Relaxed point defects in Cu2HgSiTeS3 (Cm)

Each is one defect in a periodic cell, named by the atoms that it adds and removes. Nearby atoms may have rearranged, and its site needn't be the most stable one. Unless it was free, the lattice is the bulk crystal's, which may come from another functional.

One interstitial Cd atom (CdCu12Hg6S18Si6Te6, charge +2), loosely relaxed in r2SCAN:
49
Lattice="3.8385 7.9746 -5.3198 -3.8385 7.9746 5.3198 8.2034 -3.9873 5.3064" pbc="T T T"
Hg 5.997 7.744 -2.666
Hg 1.923 11.952 -2.655
Hg 2.094 5.353 -1.982
S 4.295 3.924 -1.317
Te 3.661 8.091 -1.332
Cu 0.101 6.24 -0.084
Cu 8.013 6.239 -0.053
Cu 0.064 1.721 -0.011
Cu 3.943 5.878 -0.001
Cu 4.017 2.038 0.095
Cu -0.014 9.734 0.073
Cu 4.044 10.231 0.084
S 10.019 5.865 1.04
S 6.028 1.701 1.119
S 9.992 2.43 1.058
S 5.98 6.272 1.086
S 6.03 9.67 1.108
S 1.955 13.617 1.131
S 1.979 2.203 1.213
S 1.968 5.746 1.236
S 1.977 10.18 1.162
Si 5.952 -0.041 2.335
Si 9.92 4.18 2.318
Si 5.957 7.964 2.415
Si 1.97 11.906 2.422
Si 1.912 3.971 2.452
Hg 6.103 4.041 2.526
Hg 2.189 8.05 2.709
Cd -1.728 10.427 3.494
S 4.374 0.005 3.806
S 8.329 4.074 3.794
S 0.309 3.97 3.9
S 4.38 7.977 3.906
Te 7.889 -0.029 3.991
Te 3.86 3.962 4.028
Te -0.174 7.82 4.012
Te 3.893 11.98 4.025
Te 7.833 7.935 4.082
Cu 4.214 1.761 5.281
Cu 4.206 6.167 5.29
Cu 4.204 9.791 5.313
Cu 8.192 10.147 5.306
Cu 0.209 5.677 5.432
S 6.223 2.078 6.35
S 6.143 5.543 6.445
S 2.196 6.192 6.439
Si 6.103 3.752 7.632
Hg 2.308 3.893 7.869
S 4.525 3.892 9.134

One interstitial Cd atom (CdCu12Hg6S18Si6Te6), loosely relaxed in r2SCAN:
49
Lattice="3.8385 7.9746 -5.3198 -3.8385 7.9746 5.3198 8.2034 -3.9873 5.3064" pbc="T T T"
Hg 5.956 7.789 -2.557
Te 3.585 7.948 -1.279
S 4.459 3.917 -0.826
Cu 0.127 14.242 -0.098
Cu 8.013 6.118 -0.023
Cu 0.037 6.221 -0.009
Cu 3.949 10.148 0.049
Cu 3.919 1.944 0.206
Cu 3.95 5.866 0.204
S 9.858 2.619 0.827
S 10.014 5.844 1.088
S 5.965 9.652 1.109
S 5.961 1.617 1.182
S 1.913 5.722 1.245
S 6.009 6.244 1.174
S 1.903 10.229 1.177
S 2.013 13.687 1.151
S 1.871 2.173 1.29
Hg -0.894 12.562 1.779
Si 9.902 4.09 2.329
Si 5.993 -0.103 2.447
Si 5.952 7.966 2.42
Hg 6.111 3.926 2.54
Si 1.883 3.969 2.475
Si 1.626 11.961 2.502
Hg -1.826 3.928 2.571
Hg 6.046 11.882 2.605
Hg 2.173 8.097 2.671
Cd -1.624 10.601 3.558
S 8.321 4.01 3.802
S 4.366 -0.067 3.875
Te 8.036 0.101 3.863
S 4.366 7.935 3.91
Te 3.838 3.943 4.039
S 0.306 3.97 3.956
Te -0.196 7.828 4.014
Te 7.893 7.989 3.998
Te 3.747 11.954 3.952
Cu 8.207 -2.087 5.215
Cu 4.157 1.734 5.299
Cu 8.204 5.751 5.295
Cu 4.225 6.138 5.327
Cu 4.043 9.768 5.263
Cu 0.237 5.701 5.461
S 6.168 2.085 6.371
S 6.168 5.509 6.41
S 2.215 6.191 6.464
Si 6.077 3.788 7.627
S 4.499 4 9.089

One interstitial Cd atom (CdCu12Hg6S18Si6Te6, charge +1, atomic moments summing to 0.7 μB), loosely relaxed in r2SCAN:
49
Lattice="3.8385 7.9746 -5.3198 -3.8385 7.9746 5.3198 8.2034 -3.9873 5.3064" pbc="T T T"
Hg 5.997 7.866 -2.631
Hg 1.919 11.93 -2.578
S 4.242 4.037 -1.409
Te 3.743 8.012 -1.174
Cu 0.127 1.869 -0.059
Cu 4.001 2.163 -0.02
Cu 8.201 6.125 0.041
Cu 0.119 6.264 0.033
Cu 0.131 9.752 -0.008
Cu 4.162 10.224 0.024
Cu 4.133 5.784 0.078
Cu 0.254 14.216 0.065
S 10.258 2.704 0.958
S 2.062 5.607 1.091
S 6.144 6.225 1.099
S 6.113 9.679 1.142
S 2.083 10.287 1.106
S 5.909 1.669 1.188
S 2.033 2.186 1.224
S 10.171 5.908 1.182
S 2.13 13.67 1.192
Hg 1.993 7.973 2.288
Si 5.942 -0.094 2.43
Si 10.117 4.158 2.434
Si 6.001 7.939 2.385
Si 1.976 3.951 2.455
Si 2.008 11.948 2.468
Hg 6.224 4.076 2.634
Hg 6.215 11.845 2.653
Cd -1.699 10.72 3.356
S 4.223 7.736 3.587
S 8.456 4.018 3.829
S 4.384 -0.099 3.897
S 0.386 4.008 3.903
Te 7.934 0.098 3.996
Te -0.08 7.874 4.045
Te 3.929 3.925 4.057
Te 3.929 11.869 4.094
Te 7.809 8.016 4.155
Cu 3.529 9.47 4.808
Cu 4.28 1.714 5.308
Cu 0.328 5.722 5.423
Cu 4.334 6.194 5.366
S 6.269 2.059 6.435
S 6.317 5.457 6.435
S 2.269 6.15 6.512
Hg 5.276 8.441 6.54
Si 6.207 3.743 7.71
S 4.628 3.956 9.164
